Relaxed structures from a DFT study of interstitial H in amorphous In-Ga oxide (In:Ga = 1:5)

They can include metastable forms and reference structures, such as a clean host or a free molecule. Learned potentials proposed many of the starting structures, and made any amorphous part.

A periodic cell (Ga60HIn12O108, charge +1), relaxed in r2SCAN:
181
Lattice="12.9709 0 0 0 12.9709 0 0 0 12.9709" pbc="T T T"
O 8.42 0.251 0.006
O 5.857 1.746 0.059
O 7.503 8.22 0.146
O 5.823 10.973 0.102
O 9.251 10.608 0.192
Ga 6.528 12.837 0.185
O 12.834 6.234 0.329
Ga 11.858 7.785 0.341
O 12.712 9.415 0.344
Ga 3.991 1.277 0.357
Ga 0.268 3.067 0.358
O 6.261 5.259 0.369
O 2.399 7.586 0.385
Ga 9.089 1.964 0.506
Ga 4.689 6.245 0.575
O 0.123 11.871 0.557
O 10.201 5.487 0.666
Ga 1.225 0.336 0.824
O 1.677 4.229 0.8
O 2.97 12.835 0.777
O 8.008 3.341 1.042
In 5.934 3.411 1.485
O 11.936 3.672 1.523
O 0.473 1.665 1.847
Ga 5.001 11.011 1.75
O 3.896 2.36 1.891
Ga 11.891 5.514 1.9
Ga 0.023 10.52 1.942
O 5.598 12.774 1.894
Ga 9.575 10.688 1.996
O 9.97 1.734 2.111
O 4.326 4.974 2.149
O 5.002 7.454 2.071
O 11.305 7.502 2.124
Ga 2.806 3.827 2.227
In 8.912 4.842 2.169
In 2.759 8.263 2.331
In 7.005 8.299 2.279
O 3.468 10.237 2.452
Ga 11.795 2.124 2.605
O 11.281 10.761 2.666
O 8.298 6.734 2.77
O 0.879 9.077 2.839
O 8.936 9.217 2.851
O 6.278 10.199 2.855
O 8.721 12.04 2.988
O 0.367 6.054 3.067
O 0.978 11.765 3.083
O 6.281 2.436 3.278
In 4.921 0.939 3.537
O 10.629 5.294 3.464
Ga 9.847 7.634 3.529
O 11.471 0.458 3.557
Ga 9.634 0.588 3.598
Ga 4.763 6.324 3.628
Ga 12.76 7.768 3.609
O 3.009 6.871 3.823
Ga 2.546 11.116 3.82
Ga 7.279 11.277 3.949
O 2.149 3.964 3.976
O 7.822 4.517 3.99
Ga 0.095 12.93 4.233
O 12.12 2.898 4.285
O 3.602 12.502 4.352
Ga 1.58 5.775 4.548
O 6.258 7.462 4.507
O 11.298 8.447 4.513
O 1.33 1.233 4.574
Ga 7.305 2.94 4.684
In 10.924 10.476 4.726
O 8.763 1.723 4.765
O 6.432 12.71 4.793
Ga 11.32 4.416 4.897
Ga 7.571 6.137 4.853
O 5.049 5.162 5.043
O 3.949 2.08 5.076
Ga 0.855 2.948 5.108
O 0.733 7.315 5.239
O 9.121 7.118 5.272
O 7.828 10.273 5.384
Ga 3.841 3.832 5.515
O 2.165 10.343 5.471
O 12.366 11.793 5.558
Ga 2.869 0.681 5.698
O 0.048 4.781 5.676
O 9.648 12.383 5.723
O 2.596 5.205 6.179
Ga 8.146 0.846 6.307
O 6.757 2.233 6.329
In 6.652 8.795 6.288
Ga 5.752 12.152 6.439
O 10.338 4.225 6.491
O 5.206 10.378 6.458
O 7.737 5.466 6.614
Ga 1.398 8.265 6.613
O 10.285 9.904 6.607
O 3.234 8.196 6.733
O 1.598 2.632 6.846
Ga 9.533 6.035 6.848
Ga 3.481 10.028 6.811
O 1.643 12.798 6.753
O 12.957 9.426 6.923
Ga 0.829 11.141 6.859
Ga 11.11 12.645 6.937
O 4.276 0.059 7.041
O 11.692 1.458 7.041
In 4.216 6.342 6.967
O 11.304 6.729 6.962
Ga 8.744 10.966 6.962
Ga 11.342 8.541 7.191
Ga 12.844 5.77 7.253
O 4.433 3.806 7.366
O 7.373 12.447 7.374
Ga 10.469 2.72 7.585
O 5.877 7.381 7.588
O 9.034 1.524 7.816
Ga 5.909 2.844 7.883
In 0.614 1.091 8.04
O 0.932 7.106 8.034
O 7.764 9.721 7.973
O 2.201 10.403 8.09
O 12.542 12.018 8.107
In 2.351 4.075 8.182
O 9.917 11.918 8.331
O 0.122 4.585 8.634
In 7.146 6.065 8.586
O 9.15 6.645 8.63
O 7.147 3.928 8.789
Ga 3.966 0.228 8.862
O 3.366 5.833 8.865
O 5.253 1.581 9.14
O 11.147 8.691 9.08
Ga 8.747 0.226 9.254
O 2.32 0.861 9.333
O 10.328 3.198 9.392
In 11.65 10.666 9.365
Ga 2.075 6.944 9.501
Ga 7.674 10.043 9.734
O 4.021 11.554 9.705
Ga 8.502 3.235 9.842
O 12.887 1.712 9.902
Ga 2.44 10.428 9.971
Ga 10.118 7.449 10.064
O 2.263 3.607 10.213
O 2.668 8.495 10.227
O 7.794 1.586 10.3
Ga 12.691 5.122 10.362
O 8.279 11.689 10.4
H 11.021 12.949 10.369
O 0.622 10.656 10.486
O 10.295 0.579 10.591
O 10.98 5.826 10.641
O 6.602 6.503 10.595
O 8.594 8.671 10.627
O 6.083 9.687 10.612
Ga 11.379 2.304 10.748
Ga 1.717 1.867 10.761
Ga 5.958 1.699 10.905
O 1.118 6.197 10.925
O 5.588 3.634 11.046
O 8.513 4.498 11.212
Ga 3.75 3.873 11.293
Ga 4.979 11.116 11.325
O 11.089 11.237 11.316
O 5.724 12.865 11.417
Ga 6.444 8.102 11.548
O 12.349 3.81 11.642
Ga 6.783 4.967 11.611
O 3.474 2.063 11.758
O 3.289 10.361 11.826
Ga 9.416 12.012 11.859
Ga 10.283 4.658 12.034
O 10.591 8.045 12.021
Ga 3.258 8.542 11.986
Ga 12.746 10.796 12.091
O 10.197 2.697 12.193
O 3.495 5.376 12.318
O 0.843 1.554 12.358
O 4.853 7.76 12.382
Ga 9.055 8.894 12.445
Ga 1.639 5.916 12.761

A periodic cell (Ga60HIn12O108, charge +1), relaxed in HSE06:
181
Lattice="12.9709 0 0 0 12.9709 0 0 0 12.9709" pbc="T T T"
O 8.406 0.258 0.009
O 5.844 1.753 0.057
O 7.493 8.23 0.137
O 5.81 10.997 0.1
O 9.267 10.606 0.204
Ga 6.51 12.852 0.186
O 6.248 5.224 0.346
O 12.836 6.238 0.331
Ga 11.845 7.776 0.343
Ga 3.981 1.292 0.357
Ga 0.271 3.067 0.358
O 2.409 7.585 0.385
O 12.672 9.417 0.353
Ga 9.099 1.967 0.509
Ga 4.695 6.229 0.573
O 0.142 11.855 0.568
O 10.198 5.464 0.67
Ga 1.219 0.34 0.799
O 1.675 4.23 0.804
O 2.959 12.85 0.757
O 8.017 3.323 1.092
In 5.939 3.399 1.486
O 11.943 3.66 1.52
O 0.469 1.651 1.837
Ga 5.01 11.012 1.755
O 3.895 2.366 1.889
Ga 11.888 5.499 1.896
O 5.583 12.78 1.895
Ga 0.016 10.514 1.951
Ga 9.581 10.681 2.013
O 9.996 1.69 2.091
O 4.336 4.971 2.147
O 5.021 7.441 2.064
O 11.297 7.478 2.119
Ga 2.813 3.835 2.225
In 8.915 4.843 2.181
In 2.763 8.268 2.322
In 7.009 8.289 2.27
O 3.482 10.231 2.469
Ga 11.805 2.118 2.608
O 11.28 10.764 2.691
O 8.293 6.726 2.765
O 0.879 9.06 2.813
O 8.934 9.195 2.819
O 6.294 10.192 2.834
O 8.724 12.026 2.999
O 0.358 6.041 3.068
O 0.967 11.739 3.112
O 6.252 2.448 3.291
In 4.914 0.939 3.54
O 10.632 5.256 3.451
Ga 9.848 7.636 3.513
O 11.475 0.469 3.584
Ga 9.64 0.574 3.589
Ga 4.767 6.326 3.624
Ga 12.765 7.754 3.592
O 3.011 6.869 3.792
Ga 2.548 11.115 3.826
Ga 7.275 11.266 3.949
O 2.151 3.967 3.971
O 7.824 4.511 4.002
Ga 0.1 12.93 4.24
O 12.139 2.901 4.284
O 3.587 12.515 4.342
Ga 1.585 5.775 4.539
O 6.271 7.457 4.517
O 11.307 8.446 4.479
O 1.327 1.23 4.591
O 8.746 1.693 4.749
Ga 7.308 2.928 4.677
In 10.991 10.454 4.752
O 6.398 12.684 4.771
Ga 11.331 4.411 4.894
Ga 7.586 6.138 4.853
O 5.034 5.176 5.047
O 3.941 2.082 5.082
Ga 0.868 2.953 5.106
O 9.157 7.085 5.244
O 0.748 7.32 5.216
O 7.809 10.26 5.385
Ga 3.846 3.835 5.52
O 2.171 10.354 5.48
O 12.373 11.804 5.574
Ga 2.869 0.676 5.699
O 0.047 4.796 5.675
O 9.651 12.379 5.746
O 2.597 5.205 6.171
Ga 8.163 0.847 6.317
O 6.776 2.239 6.333
In 6.629 8.803 6.296
Ga 5.752 12.148 6.43
O 10.358 4.229 6.496
O 5.197 10.377 6.471
O 7.762 5.492 6.62
Ga 1.395 8.268 6.594
O 10.283 9.89 6.6
O 3.228 8.199 6.719
Ga 9.552 6.048 6.845
Ga 3.474 10.025 6.818
O 1.646 12.806 6.767
O 1.578 2.649 6.855
O 12.958 9.433 6.898
Ga 8.745 10.964 6.946
Ga 0.837 11.147 6.877
Ga 11.111 12.645 6.949
O 4.275 0.046 7.04
In 4.203 6.35 6.963
O 11.311 6.753 6.983
O 11.692 1.453 7.06
Ga 12.845 5.779 7.249
Ga 11.353 8.558 7.235
O 7.374 12.442 7.343
O 4.43 3.805 7.365
Ga 10.478 2.724 7.588
O 5.877 7.364 7.571
O 9.048 1.52 7.821
Ga 5.91 2.85 7.879
In 0.616 1.099 8.04
O 0.927 7.123 8.021
O 7.758 9.735 7.972
O 2.202 10.398 8.098
O 12.543 12.012 8.114
In 2.351 4.082 8.174
O 9.924 11.914 8.34
O 0.128 4.615 8.639
In 7.163 6.077 8.575
O 9.157 6.667 8.63
O 7.147 3.939 8.782
O 3.343 5.845 8.843
Ga 3.956 0.23 8.856
O 5.252 1.578 9.127
O 11.155 8.724 9.109
Ga 8.784 0.231 9.27
O 2.317 0.871 9.332
O 10.322 3.198 9.391
In 11.646 10.697 9.391
Ga 2.055 6.946 9.493
Ga 7.677 10.051 9.732
O 4.003 11.566 9.719
Ga 8.498 3.239 9.834
O 12.887 1.726 9.891
Ga 2.434 10.424 9.982
Ga 10.118 7.462 10.071
O 2.278 3.606 10.192
O 2.651 8.489 10.231
O 7.795 1.589 10.282
Ga 12.681 5.129 10.367
O 8.292 11.692 10.404
H 11.017 12.937 10.449
O 0.617 10.656 10.503
O 10.298 0.591 10.605
O 10.97 5.83 10.648
O 6.618 6.507 10.582
O 8.602 8.689 10.629
O 6.091 9.696 10.617
Ga 11.382 2.315 10.745
Ga 1.711 1.879 10.753
Ga 5.962 1.695 10.884
O 1.115 6.193 10.925
O 5.577 3.625 11.027
O 8.498 4.486 11.213
Ga 3.744 3.872 11.29
Ga 4.975 11.122 11.323
O 11.095 11.279 11.329
O 5.718 12.876 11.416
Ga 6.441 8.102 11.542
O 12.348 3.809 11.635
Ga 6.766 4.962 11.586
O 3.447 2.081 11.771
O 3.3 10.342 11.819
Ga 9.398 12.01 11.88
Ga 10.265 4.659 12.031
O 10.573 8.037 12.032
Ga 3.264 8.526 11.976
Ga 12.74 10.793 12.104
O 10.192 2.707 12.189
O 0.827 1.559 12.346
O 3.489 5.367 12.324
O 4.854 7.734 12.365
Ga 9.046 8.9 12.447
Ga 1.637 5.917 12.762

A periodic cell (Ga60HIn12O108, charge -1), relaxed in r2SCAN:
181
Lattice="12.9709 0 0 0 12.9709 0 0 0 12.9709" pbc="T T T"
O 8.411 0.265 0.044
O 5.868 1.754 0.096
O 7.495 8.245 0.121
O 5.796 10.96 0.094
O 9.171 10.669 0.193
Ga 6.546 12.842 0.189
Ga 3.973 1.31 0.273
Ga 0.271 2.989 0.339
O 12.823 6.236 0.337
Ga 11.813 7.758 0.336
O 12.717 9.364 0.34
O 6.246 5.292 0.364
O 2.409 7.551 0.383
Ga 9.054 1.977 0.543
O 0.265 11.801 0.529
Ga 4.665 6.257 0.561
O 10.233 5.446 0.667
Ga 1.315 0.291 0.849
O 1.633 4.245 0.829
O 3.086 12.812 0.832
O 7.972 3.356 1.105
In 5.909 3.432 1.472
O 11.956 3.627 1.534
Ga 4.98 11.024 1.734
O 0.444 1.588 1.818
O 3.851 2.371 1.829
Ga 11.9 5.469 1.888
Ga 0.03 10.493 1.924
O 5.682 12.744 1.926
Ga 9.573 10.707 1.972
O 4.314 4.977 2.146
O 4.993 7.451 2.068
O 11.288 7.476 2.123
O 9.923 1.748 2.171
Ga 2.783 3.841 2.216
In 8.933 4.84 2.174
In 7.006 8.298 2.235
In 2.761 8.245 2.328
O 3.457 10.225 2.447
Ga 11.772 2.087 2.59
O 11.285 10.756 2.636
O 8.292 6.731 2.762
O 0.886 9.061 2.835
O 8.93 9.218 2.808
O 6.247 10.167 2.834
O 8.709 12.036 2.977
O 0.37 6.043 3.058
O 0.98 11.752 3.068
O 6.182 2.493 3.303
O 11.468 0.433 3.543
In 4.87 0.936 3.482
O 10.643 5.253 3.465
Ga 9.844 7.66 3.504
Ga 4.77 6.315 3.629
Ga 12.752 7.753 3.593
Ga 9.629 0.547 3.669
O 3.014 6.86 3.828
Ga 2.534 11.095 3.819
Ga 7.246 11.279 3.896
O 2.134 3.956 3.972
O 7.851 4.51 4.012
Ga 0.099 12.918 4.215
O 12.115 2.867 4.289
O 3.563 12.506 4.332
Ga 1.574 5.762 4.548
O 6.258 7.444 4.506
O 11.299 8.468 4.468
O 1.327 1.227 4.556
Ga 7.271 2.944 4.67
In 10.925 10.485 4.727
O 6.35 12.695 4.704
O 8.701 1.694 4.789
Ga 7.592 6.14 4.847
Ga 11.304 4.375 4.912
O 5.059 5.141 5.034
O 3.929 2.069 5.078
Ga 0.848 2.935 5.106
O 9.146 7.115 5.244
O 0.734 7.307 5.221
O 7.795 10.273 5.343
Ga 3.86 3.818 5.526
O 2.158 10.333 5.468
O 12.39 11.783 5.544
O 9.719 12.342 5.604
Ga 2.844 0.671 5.703
O 0.036 4.781 5.678
O 2.605 5.192 6.175
O 6.721 2.286 6.337
In 6.644 8.786 6.277
Ga 5.716 12.121 6.345
Ga 8.073 0.917 6.366
O 5.177 10.346 6.41
O 10.364 4.243 6.537
O 7.764 5.506 6.622
Ga 1.374 8.245 6.612
O 10.241 9.863 6.586
O 3.211 8.176 6.748
O 1.588 2.617 6.841
Ga 3.46 10.009 6.807
O 1.606 12.808 6.759
Ga 9.558 6.071 6.852
O 12.955 9.426 6.898
Ga 8.717 10.97 6.918
Ga 0.807 11.142 6.878
Ga 11.091 12.674 6.896
O 4.252 0.007 7.005
O 11.668 1.485 7.048
In 4.215 6.327 6.998
O 11.313 6.787 7
O 7.336 12.422 7.24
Ga 12.806 5.754 7.265
Ga 11.34 8.603 7.309
O 4.451 3.838 7.384
O 5.882 7.365 7.587
Ga 10.465 2.742 7.695
O 9.03 1.504 7.831
Ga 5.949 2.899 7.934
O 7.724 9.739 7.948
O 0.907 7.089 8.034
In 0.566 1.092 8.077
O 2.197 10.405 8.089
O 12.502 12.032 8.086
In 2.339 4.062 8.172
O 9.863 11.928 8.248
O 0.132 4.544 8.617
In 7.189 6.07 8.607
O 9.175 6.709 8.632
Ga 3.99 0.228 8.824
O 7.224 3.943 8.804
O 3.332 5.829 8.881
O 5.265 1.582 9.096
O 11.132 8.812 9.158
O 2.351 0.885 9.262
Ga 8.828 0.296 9.361
In 11.477 10.894 9.447
O 10.345 3.146 9.473
Ga 2.018 6.917 9.521
Ga 7.656 10.075 9.713
O 4.001 11.575 9.71
O 12.943 1.717 9.982
Ga 8.557 3.239 9.979
Ga 2.409 10.449 9.974
Ga 10.148 7.473 10.094
O 2.292 3.602 10.214
O 2.586 8.485 10.244
O 7.716 1.629 10.322
Ga 12.672 4.971 10.372
O 8.272 11.684 10.388
O 0.615 10.747 10.464
O 10.231 0.427 10.595
O 11.027 5.828 10.633
O 6.537 6.556 10.566
O 8.561 8.696 10.616
O 6.05 9.709 10.58
Ga 1.763 1.852 10.707
Ga 5.865 1.722 10.918
O 1.09 6.11 10.922
O 5.628 3.713 11.004
Ga 11.406 1.854 11.119
Ga 3.799 3.898 11.24
O 8.521 4.682 11.169
Ga 4.968 11.133 11.325
O 11.044 11.031 11.445
O 5.727 12.864 11.435
Ga 6.433 8.144 11.531
O 3.762 2.005 11.553
Ga 6.791 5.042 11.604
O 12.315 3.755 11.728
O 3.271 10.357 11.812
Ga 9.485 12.108 11.82
Ga 10.316 4.631 12.007
O 10.521 8.009 12.042
Ga 3.235 8.539 11.979
O 9.942 2.755 12.105
Ga 12.766 10.747 12.079
O 3.485 5.347 12.324
O 4.839 7.775 12.371
Ga 9.035 8.982 12.413
H 11.886 1.169 12.511
O 1.353 1.663 12.473
Ga 1.611 5.882 12.757

A periodic cell (Ga60HIn12O108, charge -1), relaxed in HSE06:
181
Lattice="12.9709 0 0 0 12.9709 0 0 0 12.9709" pbc="T T T"
O 8.4 0.269 0.044
O 5.865 1.763 0.094
O 7.496 8.262 0.111
O 5.792 10.981 0.093
O 9.199 10.673 0.196
Ga 6.537 12.854 0.186
Ga 3.975 1.315 0.277
Ga 0.272 3 0.343
O 6.241 5.258 0.345
O 12.827 6.246 0.348
Ga 11.801 7.753 0.343
O 2.42 7.556 0.383
O 12.678 9.372 0.351
O 0.271 11.791 0.532
Ga 9.062 1.973 0.554
Ga 4.678 6.24 0.564
O 10.23 5.429 0.668
Ga 1.301 0.3 0.816
O 1.635 4.251 0.839
O 3.066 12.828 0.807
O 7.986 3.339 1.159
In 5.92 3.418 1.477
O 11.965 3.623 1.54
Ga 4.991 11.024 1.737
O 0.433 1.576 1.804
O 3.855 2.377 1.827
Ga 11.896 5.462 1.891
Ga 0.019 10.495 1.931
O 5.651 12.756 1.915
Ga 9.578 10.707 1.98
O 4.33 4.974 2.147
O 5.016 7.44 2.063
O 11.278 7.459 2.125
O 9.944 1.709 2.164
Ga 2.797 3.849 2.216
In 8.935 4.849 2.182
In 7.014 8.294 2.219
In 2.762 8.253 2.318
O 3.473 10.22 2.462
Ga 11.78 2.084 2.596
O 11.282 10.769 2.657
O 8.287 6.732 2.761
O 0.885 9.05 2.81
O 8.929 9.209 2.782
O 6.266 10.164 2.814
O 8.709 12.025 2.988
O 0.355 6.04 3.068
O 0.971 11.732 3.089
O 6.165 2.495 3.313
In 4.869 0.935 3.49
O 10.643 5.216 3.454
Ga 9.847 7.673 3.495
O 11.473 0.447 3.577
Ga 4.774 6.323 3.629
Ga 12.755 7.753 3.587
Ga 9.636 0.533 3.667
O 3.014 6.86 3.796
Ga 2.537 11.097 3.82
Ga 7.25 11.263 3.902
O 2.139 3.962 3.97
O 7.845 4.51 4.017
Ga 0.105 12.916 4.223
O 12.133 2.872 4.291
O 3.551 12.518 4.322
O 11.307 8.489 4.442
Ga 1.575 5.768 4.542
O 6.268 7.441 4.523
O 1.325 1.225 4.573
Ga 7.275 2.938 4.662
O 6.323 12.664 4.689
O 8.681 1.662 4.783
Ga 7.611 6.148 4.842
In 10.961 10.489 4.75
Ga 11.315 4.374 4.91
O 5.035 5.157 5.039
O 3.92 2.072 5.084
Ga 0.858 2.94 5.107
O 9.186 7.086 5.219
O 0.746 7.32 5.207
O 7.782 10.256 5.348
Ga 3.852 3.824 5.524
O 2.166 10.346 5.473
O 12.405 11.789 5.559
O 9.739 12.311 5.611
Ga 2.845 0.666 5.702
O 0.035 4.795 5.678
O 2.598 5.196 6.171
O 6.728 2.3 6.34
In 6.622 8.791 6.289
Ga 5.715 12.113 6.342
Ga 8.065 0.929 6.378
O 5.169 10.342 6.424
O 10.376 4.243 6.534
O 7.785 5.536 6.622
Ga 1.37 8.245 6.608
O 10.243 9.848 6.585
O 3.205 8.176 6.736
Ga 9.575 6.076 6.85
Ga 3.453 10.004 6.809
O 1.615 12.815 6.776
O 1.564 2.635 6.853
O 12.96 9.43 6.898
Ga 8.725 10.963 6.908
Ga 0.817 11.148 6.892
Ga 11.092 12.669 6.909
O 4.257 0.001 7.006
In 4.2 6.331 6.994
O 11.32 6.796 7.012
O 11.666 1.475 7.065
O 7.34 12.419 7.213
Ga 12.808 5.757 7.266
Ga 11.351 8.608 7.324
O 4.436 3.839 7.379
O 5.876 7.349 7.575
Ga 10.469 2.742 7.693
O 9.038 1.497 7.829
Ga 5.931 2.907 7.931
O 7.717 9.75 7.946
O 0.904 7.096 8.029
In 0.565 1.095 8.078
O 2.202 10.401 8.096
O 12.505 12.026 8.095
In 2.335 4.069 8.168
O 9.869 11.922 8.255
O 0.136 4.57 8.63
In 7.2 6.084 8.594
O 9.182 6.715 8.635
Ga 3.976 0.228 8.821
O 7.204 3.96 8.79
O 3.311 5.837 8.862
O 5.251 1.584 9.088
O 11.141 8.819 9.167
O 2.343 0.89 9.266
Ga 8.837 0.298 9.365
O 10.322 3.159 9.459
Ga 2.003 6.915 9.52
In 11.486 10.892 9.451
Ga 7.66 10.082 9.712
O 3.988 11.583 9.72
Ga 8.538 3.242 9.948
O 12.936 1.724 9.973
Ga 2.408 10.44 9.983
Ga 10.149 7.479 10.098
O 2.306 3.6 10.198
O 2.582 8.473 10.247
O 7.703 1.634 10.295
Ga 12.662 4.978 10.382
O 8.274 11.69 10.387
O 0.619 10.732 10.481
O 10.219 0.441 10.608
O 11.016 5.827 10.646
O 6.568 6.56 10.558
O 8.574 8.714 10.613
O 6.06 9.715 10.587
Ga 1.752 1.866 10.698
Ga 5.855 1.724 10.905
O 1.089 6.106 10.928
O 5.615 3.712 10.984
Ga 11.412 1.848 11.132
Ga 3.792 3.895 11.246
O 8.506 4.644 11.178
Ga 4.968 11.138 11.323
O 11.049 11.054 11.433
O 5.715 12.875 11.437
Ga 6.436 8.143 11.526
O 3.756 2.016 11.565
Ga 6.779 5.034 11.582
O 12.319 3.753 11.728
O 3.289 10.335 11.804
Ga 9.479 12.114 11.82
Ga 10.3 4.622 12.007
O 10.513 8.007 12.048
Ga 3.25 8.521 11.969
O 9.96 2.75 12.128
Ga 12.755 10.743 12.087
O 3.481 5.338 12.334
O 4.847 7.747 12.358
Ga 9.037 8.995 12.408
H 11.896 1.15 12.514
O 1.339 1.68 12.46
Ga 1.611 5.887 12.765

A periodic cell (Ga60HIn12O108, charge -1), relaxed in r2SCAN:
181
Lattice="12.9709 0 0 0 12.9709 0 0 0 12.9709" pbc="T T T"
O 5.723 1.814 0.033
O 5.77 10.978 0.046
O 7.581 8.355 0.082
Ga 6.283 12.867 0.175
Ga 3.874 1.333 0.345
Ga 0.229 3.068 0.301
O 6.282 5.276 0.34
O 12.828 6.225 0.288
O 2.447 7.584 0.338
Ga 11.796 7.75 0.291
O 12.855 9.269 0.33
O 9.238 10.816 0.285
O 8.069 0.345 0.37
H 8.571 12.47 0.364
Ga 4.712 6.265 0.534
O 0.185 11.745 0.478
Ga 9.196 1.917 0.586
O 10.224 5.476 0.642
O 2.867 12.859 0.615
Ga 1.127 0.321 0.703
O 1.664 4.222 0.742
O 8.029 3.325 0.985
In 5.96 3.416 1.448
O 11.936 3.662 1.507
Ga 4.982 10.946 1.708
O 0.435 1.64 1.78
O 5.36 12.76 1.832
O 3.825 2.335 1.926
Ga 11.891 5.505 1.866
Ga 0.058 10.462 1.901
O 5.041 7.443 2.046
Ga 9.64 10.679 2.033
In 8.938 4.795 2.145
O 4.335 4.957 2.096
O 11.309 7.475 2.09
Ga 2.787 3.841 2.185
In 7.072 8.297 2.163
O 9.883 1.87 2.321
In 2.755 8.226 2.293
O 3.465 10.191 2.435
Ga 11.762 2.113 2.585
O 8.299 6.697 2.738
O 11.353 10.689 2.683
O 8.953 9.193 2.844
O 6.305 10.181 2.766
O 0.908 9.052 2.856
O 0.392 6.043 3.014
O 1.011 11.74 3.012
O 8.753 12.045 2.99
O 6.269 2.416 3.242
O 10.645 5.27 3.444
O 11.506 0.413 3.457
In 4.846 0.948 3.484
Ga 9.85 7.627 3.497
Ga 4.8 6.322 3.598
Ga 12.761 7.74 3.572
Ga 9.68 0.509 3.777
O 3.029 6.835 3.776
Ga 2.545 11.088 3.793
O 2.126 3.953 3.935
Ga 7.289 11.273 3.873
O 7.853 4.482 3.991
Ga 0.13 12.911 4.139
O 12.111 2.867 4.279
O 3.558 12.492 4.351
Ga 1.588 5.757 4.507
O 6.268 7.425 4.503
O 11.308 8.405 4.464
O 1.332 1.215 4.572
Ga 7.306 2.899 4.641
O 6.317 12.674 4.609
Ga 7.595 6.114 4.835
In 11.041 10.433 4.766
O 8.739 1.679 4.896
Ga 11.305 4.389 4.888
O 5.059 5.134 5
O 3.939 2.081 5.059
Ga 0.848 2.936 5.079
O 9.141 7.096 5.232
O 0.733 7.277 5.217
O 7.822 10.272 5.309
O 2.165 10.308 5.432
Ga 3.844 3.827 5.495
O 12.477 11.81 5.52
O 9.834 12.303 5.53
O 0.035 4.785 5.643
Ga 2.871 0.678 5.698
O 2.599 5.202 6.133
In 6.669 8.792 6.24
O 6.702 2.319 6.338
Ga 5.726 12.148 6.28
O 5.204 10.37 6.359
Ga 8.058 1.004 6.491
O 10.351 4.252 6.502
Ga 1.411 8.31 6.531
O 7.772 5.5 6.624
O 3.256 8.17 6.618
O 10.251 9.848 6.581
Ga 3.503 9.994 6.747
O 1.602 2.634 6.807
O 12.94 9.449 6.794
O 1.715 12.781 6.807
Ga 9.563 6.101 6.85
In 4.233 6.334 6.935
Ga 8.738 10.973 6.881
Ga 0.844 11.143 6.859
Ga 11.144 12.665 6.862
O 4.326 0.098 7.004
O 11.68 1.485 7.007
O 11.312 6.815 7.005
O 7.365 12.416 7.141
Ga 12.859 5.854 7.176
Ga 11.365 8.625 7.34
O 4.416 3.845 7.353
Ga 10.483 2.744 7.613
O 5.88 7.385 7.559
O 9.023 1.568 7.949
Ga 5.889 2.92 7.918
O 7.743 9.723 7.889
In 0.628 1.088 8.021
O 0.941 7.188 7.985
O 2.216 10.32 8.022
In 2.305 4.111 8.132
O 12.552 12.044 8.066
O 9.906 11.95 8.2
O 0.132 4.68 8.572
In 7.184 6.119 8.583
O 9.171 6.747 8.629
Ga 3.996 0.246 8.829
O 7.165 3.964 8.799
O 3.349 5.861 8.812
O 5.285 1.609 9.135
O 11.155 8.865 9.171
O 2.362 0.893 9.332
O 10.357 3.259 9.401
In 11.47 10.967 9.446
Ga 8.946 0.23 9.509
Ga 2.059 6.963 9.456
Ga 7.631 10.164 9.639
O 4.043 11.537 9.607
O 0.003 1.973 9.762
Ga 8.529 3.254 9.856
Ga 2.482 10.414 9.902
O 2.292 3.673 10.147
Ga 10.114 7.566 10.104
O 2.718 8.482 10.187
Ga 12.659 5.145 10.312
O 8.127 11.767 10.264
O 10.578 0.501 10.441
O 7.839 1.651 10.438
O 0.713 10.704 10.39
O 6.047 9.696 10.529
O 10.992 5.917 10.642
O 6.616 6.538 10.575
O 8.557 8.79 10.591
Ga 1.703 1.945 10.715
Ga 11.39 2.21 10.697
Ga 6 1.733 10.902
O 1.105 6.216 10.881
O 5.584 3.67 11.017
O 8.539 4.568 11.177
Ga 4.98 11.117 11.247
Ga 3.751 3.931 11.25
O 5.548 12.935 11.406
Ga 6.534 8.168 11.503
O 11.223 11.016 11.46
O 12.309 3.845 11.61
Ga 6.806 4.996 11.581
O 3.318 2.205 11.82
O 3.303 10.355 11.77
Ga 3.33 8.536 11.935
Ga 10.317 4.65 11.998
O 10.517 8.136 12.028
Ga 12.945 10.583 12.022
O 0.685 1.538 12.245
O 10.183 2.697 12.167
O 3.498 5.426 12.28
Ga 10.664 12.645 12.28
O 4.931 7.789 12.362
Ga 9.079 9.236 12.358
Ga 1.63 5.932 12.713
